Relaxed structures from a DFT study of the reaction GaCl(g) → GaCl* (adsorption of a growth species) on clean GaAs(111)B-2×2

They can include metastable forms and reference structures, such as a clean host or a free molecule. Learned potentials proposed many of the starting structures, and made any amorphous part.

A slab (As48ClGa37H18), relaxed in r2SCAN+rVV10 with the first 45 atoms held:
104
Lattice="13.834 0 0 6.917 11.9806 0 0 0 27.5" pbc="T T F"
H 3.171 0.087 6
H 5.406 1.204 6
H 12.173 2.704 6
H 10.088 4.08 6
H 12.323 5.197 6
H 5.256 6.697 6
H 17.005 8.073 6
H 5.406 9.191 6
H 12.173 10.691 6
As 4.611 0 6.51
As 11.528 3.994 6.51
As 4.611 7.987 6.51
H 11.528 0 7.4
H 1.153 1.997 7.4
H 8.07 1.997 7.4
H 4.611 3.994 7.4
H 8.07 5.99 7.4
H 14.987 5.99 7.4
H 11.528 7.987 7.4
H 8.07 9.984 7.4
H 14.987 9.984 7.4
Ga 4.611 0 8.97
Ga 11.528 0 8.97
Ga 1.153 1.997 8.97
Ga 8.07 1.997 8.97
Ga 4.611 3.994 8.97
Ga 11.528 3.994 8.97
Ga 8.07 5.99 8.97
Ga 14.987 5.99 8.97
Ga 4.611 7.987 8.97
Ga 11.528 7.987 8.97
Ga 8.07 9.984 8.97
Ga 14.987 9.984 8.97
As 0 0 9.785
As 6.917 0 9.785
As 3.458 1.997 9.785
As 10.375 1.997 9.785
As 6.917 3.994 9.785
As 13.834 3.994 9.785
As 3.459 5.99 9.785
As 10.376 5.99 9.785
As 6.917 7.987 9.785
As 13.834 7.987 9.785
As 10.376 9.984 9.785
As 17.293 9.984 9.785
Ga 3.524 2.026 12.237
Ga 10.404 1.981 12.231
Ga 6.876 3.984 12.205
Ga 3.474 5.979 12.213
Ga 10.408 5.997 12.218
Ga 13.787 8.009 12.196
Ga 10.431 9.978 12.221
Ga 17.328 10.03 12.237
Ga 20.718 11.965 12.189
Ga 13.822 3.973 12.255
Ga 6.872 7.985 12.255
Ga 13.811 11.976 12.299
As 2.317 0.009 12.844
As 16.131 8.008 12.845
As 9.217 3.996 12.888
As 9.221 7.999 13.006
As 9.219 0.02 13.135
As 12.696 1.961 13.081
As 2.312 3.993 13.077
As 5.74 5.976 13.079
As 12.702 5.998 13.059
As 5.77 9.992 13.13
As 5.794 2.006 13.185
As 12.676 9.957 13.195
Ga 2.337 0.02 15.203
Ga 16.141 8.025 15.204
Ga 9.242 4.028 15.265
Ga 12.633 1.812 15.542
Ga 5.625 5.857 15.538
Ga 12.652 6.061 15.506
Ga 9.299 7.997 15.469
Ga 2.489 3.998 15.579
Ga 19.51 10.145 15.613
Ga 9.403 0.078 15.668
Ga 5.741 2.193 15.697
Ga 12.597 9.842 15.725
As 11.549 3.95 16.09
As 8.02 5.99 16.076
As 1.211 1.927 16.189
As 15.048 6.081 16.166
As 18.354 8.001 16.197
As 15.033 9.931 16.249
As 8.122 10.079 16.165
As 4.541 0.014 16.256
As 8.179 2.184 16.427
As 11.419 7.814 16.647
As 11.559 0.016 16.772
As 4.595 4.036 16.768
As 1.555 1.221 18.513
As 11.253 3.835 18.484
As 8.057 5.679 18.471
As 15.409 6.719 18.504
As 17.573 7.947 18.519
As 8.495 10.711 18.503
As 8.794 3.262 18.639
Ga 10.496 6.217 18.64
As 15.425 9.203 18.555
As 10.633 11.969 18.56
Cl 11.111 7.296 20.429

A slab (As48ClGa37H18), relaxed in r2SCAN+rVV10 with the first 45 atoms held:
104
Lattice="13.834 0 0 6.917 11.9806 0 0 0 27.5" pbc="T T F"
H 3.171 0.087 6
H 5.406 1.204 6
H 12.173 2.704 6
H 10.088 4.08 6
H 12.323 5.197 6
H 5.256 6.697 6
H 17.005 8.073 6
H 5.406 9.191 6
H 12.173 10.691 6
As 4.611 0 6.51
As 11.528 3.994 6.51
As 4.611 7.987 6.51
H 11.528 0 7.4
H 1.153 1.997 7.4
H 8.07 1.997 7.4
H 4.611 3.994 7.4
H 8.07 5.99 7.4
H 14.987 5.99 7.4
H 11.528 7.987 7.4
H 8.07 9.984 7.4
H 14.987 9.984 7.4
Ga 4.611 0 8.97
Ga 11.528 0 8.97
Ga 1.153 1.997 8.97
Ga 8.07 1.997 8.97
Ga 4.611 3.994 8.97
Ga 11.528 3.994 8.97
Ga 8.07 5.99 8.97
Ga 14.987 5.99 8.97
Ga 4.611 7.987 8.97
Ga 11.528 7.987 8.97
Ga 8.07 9.984 8.97
Ga 14.987 9.984 8.97
As 0 0 9.785
As 6.917 0 9.785
As 3.458 1.997 9.785
As 10.375 1.997 9.785
As 6.917 3.994 9.785
As 13.834 3.994 9.785
As 3.459 5.99 9.785
As 10.376 5.99 9.785
As 6.917 7.987 9.785
As 13.834 7.987 9.785
As 10.376 9.984 9.785
As 17.293 9.984 9.785
Ga 13.787 0 12.198
Ga 3.499 2.021 12.227
Ga 10.418 1.991 12.218
Ga 6.864 3.994 12.202
Ga 3.501 5.97 12.229
Ga 10.418 6.012 12.229
Ga 13.781 7.988 12.202
Ga 10.415 9.961 12.227
Ga 17.336 9.991 12.218
Ga 6.878 0 12.26
Ga 13.818 4.002 12.268
Ga 6.901 7.979 12.268
As 2.301 0 12.841
As 9.213 3.998 12.85
As 16.13 7.984 12.85
As 9.223 0 13.009
As 5.768 2.006 13.136
As 12.691 1.994 13.115
As 2.313 3.996 13.085
As 5.772 5.981 13.141
As 12.689 6 13.141
As 9.23 7.985 13.086
As 5.775 9.987 13.115
As 12.685 9.975 13.136
Ga 2.301 0.001 15.199
Ga 9.213 3.996 15.211
Ga 16.13 7.988 15.211
Ga 9.355 0.002 15.471
Ga 12.62 1.898 15.591
Ga 5.664 2.145 15.624
Ga 2.487 4.003 15.591
Ga 5.686 5.825 15.63
Ga 12.603 6.156 15.63
Ga 9.404 7.979 15.591
Ga 12.582 9.836 15.624
Ga 19.537 10.083 15.592
As 4.512 0 16.209
As 1.201 1.929 16.193
As 8.111 2.046 16.168
As 11.44 4.002 16.2
As 8.119 5.914 16.227
As 15.037 6.068 16.225
As 18.356 7.98 16.201
As 15.027 9.937 16.168
As 8.118 10.053 16.193
As 11.498 0 16.604
As 4.602 3.989 16.777
As 11.519 7.991 16.777
As 3.71 0.002 18.527
As 1.554 1.242 18.519
As 8.552 2.619 18.506
As 10.666 3.937 18.519
As 8.524 5.189 18.535
As 15.442 6.792 18.533
As 17.58 8.045 18.52
As 15.466 9.363 18.506
As 8.471 10.741 18.519
Ga 16.866 11.973 18.897
Cl 18.489 11.939 20.411

A slab (As48ClGa37H18), relaxed in r2SCAN+rVV10 with the first 45 atoms held:
104
Lattice="13.834 0 0 6.917 11.9806 0 0 0 27.5" pbc="T T F"
H 3.171 0.087 6
H 5.406 1.204 6
H 12.173 2.704 6
H 10.088 4.08 6
H 12.323 5.197 6
H 5.256 6.697 6
H 17.005 8.073 6
H 5.406 9.191 6
H 12.173 10.691 6
As 4.611 0 6.51
As 11.528 3.994 6.51
As 4.611 7.987 6.51
H 11.528 0 7.4
H 1.153 1.997 7.4
H 8.07 1.997 7.4
H 4.611 3.994 7.4
H 8.07 5.99 7.4
H 14.987 5.99 7.4
H 11.528 7.987 7.4
H 8.07 9.984 7.4
H 14.987 9.984 7.4
Ga 4.611 0 8.97
Ga 11.528 0 8.97
Ga 1.153 1.997 8.97
Ga 8.07 1.997 8.97
Ga 4.611 3.994 8.97
Ga 11.528 3.994 8.97
Ga 8.07 5.99 8.97
Ga 14.987 5.99 8.97
Ga 4.611 7.987 8.97
Ga 11.528 7.987 8.97
Ga 8.07 9.984 8.97
Ga 14.987 9.984 8.97
As 0 0 9.785
As 6.917 0 9.785
As 3.458 1.997 9.785
As 10.375 1.997 9.785
As 6.917 3.994 9.785
As 13.834 3.994 9.785
As 3.459 5.99 9.785
As 10.376 5.99 9.785
As 6.917 7.987 9.785
As 13.834 7.987 9.785
As 10.376 9.984 9.785
As 17.293 9.984 9.785
Ga 3.502 2.019 12.227
Ga 10.418 1.975 12.228
Ga 6.865 3.994 12.204
Ga 3.501 5.968 12.228
Ga 10.405 6.006 12.219
Ga 13.794 7.995 12.194
Ga 10.415 9.967 12.223
Ga 17.334 10.006 12.229
Ga 20.698 11.979 12.202
Ga 6.9 0.007 12.268
Ga 13.821 3.979 12.262
Ga 6.887 7.987 12.268
As 2.299 0.001 12.841
As 9.216 3.989 12.85
As 16.138 7.986 12.85
As 9.23 0.001 13.087
As 5.772 2.006 13.136
As 12.688 1.986 13.137
As 2.314 3.992 13.086
As 5.77 5.982 13.14
As 12.691 5.993 13.071
As 9.223 7.988 13.062
As 5.769 9.992 13.137
As 12.69 9.98 13.116
Ga 9.228 3.985 15.211
Ga 16.147 7.979 15.211
Ga 9.226 11.977 15.199
Ga 12.617 6.104 15.52
Ga 9.404 0.015 15.595
Ga 12.601 1.836 15.625
Ga 5.681 2.157 15.623
Ga 2.485 3.984 15.593
Ga 5.663 5.839 15.629
Ga 9.344 7.985 15.557
Ga 12.624 9.877 15.593
Ga 19.501 10.136 15.624
As 4.528 0.004 16.2
As 1.203 1.913 16.201
As 8.114 2.076 16.22
As 11.463 3.999 16.182
As 8.111 5.913 16.193
As 15.016 6.051 16.177
As 18.355 7.989 16.228
As 15.039 9.913 16.192
As 8.11 10.057 16.191
As 11.529 7.968 16.616
As 11.52 0.001 16.776
As 4.599 3.992 16.776
As 1.604 1.214 18.52
As 8.526 2.784 18.53
As 10.737 4.082 18.518
As 8.545 5.269 18.514
As 15.31 6.726 18.514
As 17.536 7.985 18.538
As 15.383 9.218 18.513
As 8.528 10.703 18.518
As 10.673 11.946 18.523
Ga 12.276 6.625 18.935
Cl 11.371 8.018 20.416

A slab (As48ClGa37H18), relaxed in r2SCAN+rVV10 with the first 45 atoms held:
104
Lattice="13.834 0 0 6.917 11.9806 0 0 0 27.5" pbc="T T F"
H 3.171 0.087 6
H 5.406 1.204 6
H 12.173 2.704 6
H 10.088 4.08 6
H 12.323 5.197 6
H 5.256 6.697 6
H 17.005 8.073 6
H 5.406 9.191 6
H 12.173 10.691 6
As 4.611 0 6.51
As 11.528 3.994 6.51
As 4.611 7.987 6.51
H 11.528 0 7.4
H 1.153 1.997 7.4
H 8.07 1.997 7.4
H 4.611 3.994 7.4
H 8.07 5.99 7.4
H 14.987 5.99 7.4
H 11.528 7.987 7.4
H 8.07 9.984 7.4
H 14.987 9.984 7.4
Ga 4.611 0 8.97
Ga 11.528 0 8.97
Ga 1.153 1.997 8.97
Ga 8.07 1.997 8.97
Ga 4.611 3.994 8.97
Ga 11.528 3.994 8.97
Ga 8.07 5.99 8.97
Ga 14.987 5.99 8.97
Ga 4.611 7.987 8.97
Ga 11.528 7.987 8.97
Ga 8.07 9.984 8.97
Ga 14.987 9.984 8.97
As 0 0 9.785
As 6.917 0 9.785
As 3.458 1.997 9.785
As 10.375 1.997 9.785
As 6.917 3.994 9.785
As 13.834 3.994 9.785
As 3.459 5.99 9.785
As 10.376 5.99 9.785
As 6.917 7.987 9.785
As 13.834 7.987 9.785
As 10.376 9.984 9.785
As 17.293 9.984 9.785
Ga 13.78 0 12.2
Ga 3.497 2.019 12.223
Ga 10.419 1.979 12.223
Ga 6.866 3.997 12.199
Ga 3.502 5.966 12.225
Ga 10.418 6.015 12.225
Ga 13.784 7.985 12.198
Ga 10.414 9.963 12.223
Ga 17.336 10.004 12.224
Ga 6.896 0.001 12.268
Ga 13.812 3.993 12.272
Ga 6.897 7.987 12.272
As 2.294 0.001 12.835
As 9.216 3.997 12.836
As 16.137 7.984 12.835
As 9.233 0.001 13.066
As 5.769 2.006 13.121
As 12.688 1.988 13.137
As 2.313 3.993 13.081
As 5.77 5.982 13.134
As 12.688 5.998 13.131
As 9.229 7.988 13.082
As 5.771 9.992 13.134
As 12.686 9.974 13.118
Ga 2.298 0.002 15.192
Ga 9.222 3.995 15.194
Ga 16.143 7.983 15.193
Ga 12.587 1.84 15.623
Ga 5.676 2.152 15.6
Ga 2.485 3.991 15.585
Ga 5.672 5.835 15.62
Ga 12.592 6.146 15.616
Ga 9.402 7.987 15.585
Ga 12.588 9.83 15.596
Ga 19.509 10.139 15.621
Ga 16.319 11.977 15.564
As 4.528 0.001 16.162
As 1.194 1.923 16.194
As 8.111 2.062 16.162
As 11.441 3.993 16.197
As 8.111 5.916 16.19
As 15.03 6.064 16.189
As 18.358 7.988 16.2
As 15.024 9.915 16.154
As 8.116 10.056 16.193
As 4.605 3.986 16.764
As 11.523 7.992 16.762
As 18.426 11.978 16.767
As 3.775 0.001 18.481
As 1.607 1.242 18.513
As 8.495 2.724 18.481
As 10.649 3.984 18.515
As 8.498 5.222 18.509
As 15.413 6.757 18.509
As 17.559 8.004 18.516
As 15.401 9.257 18.473
As 8.529 10.737 18.512
Ga 13.82 11.935 19.224
Cl 13.771 11.86 21.422

A slab (As48ClGa37H18), relaxed in r2SCAN+rVV10 with the first 45 atoms held:
104
Lattice="13.834 0 0 6.917 11.9806 0 0 0 27.5" pbc="T T F"
H 3.171 0.087 6
H 5.406 1.204 6
H 12.173 2.704 6
H 10.088 4.08 6
H 12.323 5.197 6
H 5.256 6.697 6
H 17.005 8.073 6
H 5.406 9.191 6
H 12.173 10.691 6
As 4.611 0 6.51
As 11.528 3.994 6.51
As 4.611 7.987 6.51
H 11.528 0 7.4
H 1.153 1.997 7.4
H 8.07 1.997 7.4
H 4.611 3.994 7.4
H 8.07 5.99 7.4
H 14.987 5.99 7.4
H 11.528 7.987 7.4
H 8.07 9.984 7.4
H 14.987 9.984 7.4
Ga 4.611 0 8.97
Ga 11.528 0 8.97
Ga 1.153 1.997 8.97
Ga 8.07 1.997 8.97
Ga 4.611 3.994 8.97
Ga 11.528 3.994 8.97
Ga 8.07 5.99 8.97
Ga 14.987 5.99 8.97
Ga 4.611 7.987 8.97
Ga 11.528 7.987 8.97
Ga 8.07 9.984 8.97
Ga 14.987 9.984 8.97
As 0 0 9.785
As 6.917 0 9.785
As 3.458 1.997 9.785
As 10.375 1.997 9.785
As 6.917 3.994 9.785
As 13.834 3.994 9.785
As 3.459 5.99 9.785
As 10.376 5.99 9.785
As 6.917 7.987 9.785
As 13.834 7.987 9.785
As 10.376 9.984 9.785
As 17.293 9.984 9.785
Ga 13.781 0 12.202
Ga 3.501 2.019 12.229
Ga 10.418 1.976 12.229
Ga 6.864 3.994 12.202
Ga 3.499 5.967 12.227
Ga 10.418 5.998 12.218
Ga 13.787 7.987 12.198
Ga 10.418 9.977 12.218
Ga 17.333 10.008 12.227
Ga 6.9 0.008 12.268
Ga 13.817 3.986 12.268
Ga 6.878 7.987 12.261
As 9.213 3.99 12.85
As 16.135 7.987 12.841
As 2.296 0.004 12.85
As 9.223 7.987 13.013
As 9.23 0.002 13.085
As 5.771 2.006 13.14
As 12.688 1.988 13.14
As 2.313 3.992 13.085
As 5.768 5.981 13.136
As 12.691 5.994 13.115
As 5.768 9.993 13.136
As 12.691 9.98 13.115
Ga 2.295 0.002 15.211
Ga 9.213 3.994 15.211
Ga 16.134 7.988 15.199
Ga 9.354 7.988 15.477
Ga 9.403 0.01 15.591
Ga 12.602 1.832 15.63
Ga 5.686 2.162 15.63
Ga 2.486 3.985 15.591
Ga 5.665 5.841 15.625
Ga 12.618 6.092 15.592
Ga 12.617 9.883 15.592
Ga 19.5 10.133 15.625
As 4.522 0.007 16.2
As 1.202 1.921 16.223
As 8.119 2.074 16.222
As 11.439 3.987 16.2
As 8.109 5.941 16.171
As 15.034 6.06 16.192
As 18.347 7.987 16.208
As 15.033 9.915 16.193
As 8.11 10.035 16.172
As 11.496 7.987 16.608
As 4.601 3.997 16.777
As 18.435 11.977 16.776
As 1.609 1.206 18.532
As 8.525 2.789 18.532
As 10.664 4.046 18.519
As 8.547 5.359 18.51
As 15.386 6.746 18.518
As 17.542 7.987 18.525
As 15.387 9.228 18.519
As 8.549 10.616 18.511
As 10.665 11.931 18.519
Ga 9.95 7.985 18.916
Cl 11.593 7.967 20.413

A slab (As48ClGa37H18), relaxed in r2SCAN+rVV10 with the first 45 atoms held:
104
Lattice="13.834 0 0 6.917 11.9806 0 0 0 27.5" pbc="T T F"
H 3.171 0.087 6
H 5.406 1.204 6
H 12.173 2.704 6
H 10.088 4.08 6
H 12.323 5.197 6
H 5.256 6.697 6
H 17.005 8.073 6
H 5.406 9.191 6
H 12.173 10.691 6
As 4.611 0 6.51
As 11.528 3.994 6.51
As 4.611 7.987 6.51
H 11.528 0 7.4
H 1.153 1.997 7.4
H 8.07 1.997 7.4
H 4.611 3.994 7.4
H 8.07 5.99 7.4
H 14.987 5.99 7.4
H 11.528 7.987 7.4
H 8.07 9.984 7.4
H 14.987 9.984 7.4
Ga 4.611 0 8.97
Ga 11.528 0 8.97
Ga 1.153 1.997 8.97
Ga 8.07 1.997 8.97
Ga 4.611 3.994 8.97
Ga 11.528 3.994 8.97
Ga 8.07 5.99 8.97
Ga 14.987 5.99 8.97
Ga 4.611 7.987 8.97
Ga 11.528 7.987 8.97
Ga 8.07 9.984 8.97
Ga 14.987 9.984 8.97
As 0 0 9.785
As 6.917 0 9.785
As 3.458 1.997 9.785
As 10.375 1.997 9.785
As 6.917 3.994 9.785
As 13.834 3.994 9.785
As 3.459 5.99 9.785
As 10.376 5.99 9.785
As 6.917 7.987 9.785
As 13.834 7.987 9.785
As 10.376 9.984 9.785
As 17.293 9.984 9.785
Ga 13.786 -0.001 12.199
Ga 3.505 2.015 12.224
Ga 10.412 1.97 12.225
Ga 6.863 3.986 12.2
Ga 3.497 5.972 12.224
Ga 10.417 6.012 12.222
Ga 13.782 7.997 12.2
Ga 10.425 9.967 12.225
Ga 17.329 10.008 12.224
Ga 13.815 3.993 12.268
Ga 6.895 7.989 12.268
Ga 13.812 11.978 12.275
As 2.303 0 12.839
As 9.216 3.992 12.831
As 16.132 7.99 12.839
As 5.771 2.001 13.145
As 12.683 1.987 13.121
As 2.316 3.989 13.07
As 5.772 5.978 13.121
As 12.69 6.003 13.117
As 9.232 7.992 13.066
As 19.599 9.993 13.122
As 16.143 11.978 13.093
As 12.689 9.978 13.152
Ga 2.314 0 15.197
Ga 9.223 3.994 15.187
Ga 16.136 7.994 15.197
Ga 12.591 1.833 15.599
Ga 5.656 2.141 15.638
Ga 2.483 3.988 15.569
Ga 5.667 5.831 15.599
Ga 12.602 6.159 15.594
Ga 9.408 8.003 15.561
Ga 12.596 9.837 15.649
Ga 19.504 10.134 15.602
Ga 16.319 11.959 15.605
As 8.116 5.938 16.148
As 1.184 1.924 16.161
As 8.112 2.066 16.174
As 11.459 4.005 16.156
As 15.037 6.05 16.159
As 18.366 7.977 16.171
As 15.034 9.897 16.23
As 8.1 10.056 16.16
As 11.427 11.977 16.238
As 4.595 3.998 16.767
As 11.513 7.979 16.765
As 18.443 11.977 16.767
As 1.505 1.238 18.484
As 8.572 2.858 18.451
As 10.717 4.101 18.479
As 8.566 5.339 18.472
As 15.465 6.672 18.483
As 17.609 7.913 18.491
As 15.459 9.16 18.54
As 8.422 10.739 18.483
As 10.576 11.978 18.546
Cl 6.939 0.04 19.083
Ga 7.631 1.468 20.741

A slab (As48ClGa37H18), relaxed in r2SCAN+rVV10 with the first 45 atoms held:
104
Lattice="13.834 0 0 6.917 11.9806 0 0 0 27.5" pbc="T T F"
H 3.171 0.087 6
H 5.406 1.204 6
H 12.173 2.704 6
H 10.088 4.08 6
H 12.323 5.197 6
H 5.256 6.697 6
H 17.005 8.073 6
H 5.406 9.191 6
H 12.173 10.691 6
As 4.611 0 6.51
As 11.528 3.994 6.51
As 4.611 7.987 6.51
H 11.528 0 7.4
H 1.153 1.997 7.4
H 8.07 1.997 7.4
H 4.611 3.994 7.4
H 8.07 5.99 7.4
H 14.987 5.99 7.4
H 11.528 7.987 7.4
H 8.07 9.984 7.4
H 14.987 9.984 7.4
Ga 4.611 0 8.97
Ga 11.528 0 8.97
Ga 1.153 1.997 8.97
Ga 8.07 1.997 8.97
Ga 4.611 3.994 8.97
Ga 11.528 3.994 8.97
Ga 8.07 5.99 8.97
Ga 14.987 5.99 8.97
Ga 4.611 7.987 8.97
Ga 11.528 7.987 8.97
Ga 8.07 9.984 8.97
Ga 14.987 9.984 8.97
As 0 0 9.785
As 6.917 0 9.785
As 3.458 1.997 9.785
As 10.375 1.997 9.785
As 6.917 3.994 9.785
As 13.834 3.994 9.785
As 3.459 5.99 9.785
As 10.376 5.99 9.785
As 6.917 7.987 9.785
As 13.834 7.987 9.785
As 10.376 9.984 9.785
As 17.293 9.984 9.785
Ga 13.785 0.001 12.2
Ga 3.501 2.018 12.225
Ga 10.418 1.974 12.224
Ga 6.864 3.991 12.2
Ga 3.499 5.969 12.224
Ga 10.417 6.013 12.223
Ga 13.783 7.99 12.199
Ga 10.417 9.965 12.225
Ga 17.334 10.004 12.223
Ga 6.893 0.001 12.272
Ga 13.812 3.994 12.269
Ga 6.896 7.991 12.268
As 2.301 0.001 12.84
As 9.217 3.992 12.834
As 16.133 7.987 12.836
As 9.228 -0.001 13.075
As 5.77 2.006 13.139
As 12.688 1.988 13.132
As 2.31 3.993 13.073
As 5.772 5.983 13.123
As 12.688 6.001 13.125
As 9.229 7.987 13.076
As 12.687 9.976 13.133
As 19.603 9.994 13.128
Ga 2.308 0.001 15.199
Ga 9.222 3.991 15.192
Ga 16.139 7.988 15.194
Ga 12.601 1.834 15.616
Ga 5.651 2.158 15.629
Ga 2.483 3.994 15.572
Ga 5.657 5.832 15.602
Ga 12.595 6.155 15.605
Ga 9.4 7.992 15.576
Ga 12.588 9.833 15.618
Ga 19.508 10.138 15.611
Ga 16.322 11.97 15.576
As 1.201 1.924 16.192
As 8.105 2.06 16.17
As 11.452 3.998 16.175
As 8.104 5.917 16.171
As 15.029 6.062 16.178
As 18.36 7.987 16.187
As 15.028 9.909 16.186
As 8.108 10.055 16.176
As 11.44 11.978 16.208
As 4.588 4.005 16.771
As 11.514 7.986 16.763
As 18.433 11.979 16.765
As 1.596 1.233 18.513
As 8.577 2.752 18.48
As 10.698 4.032 18.499
As 8.535 5.258 18.491
As 15.426 6.734 18.5
As 17.575 7.974 18.506
As 15.427 9.221 18.505
As 8.493 10.724 18.498
As 10.65 11.959 18.529
Cl 5.315 2.721 20.273
Ga 7.304 3.411 21.039
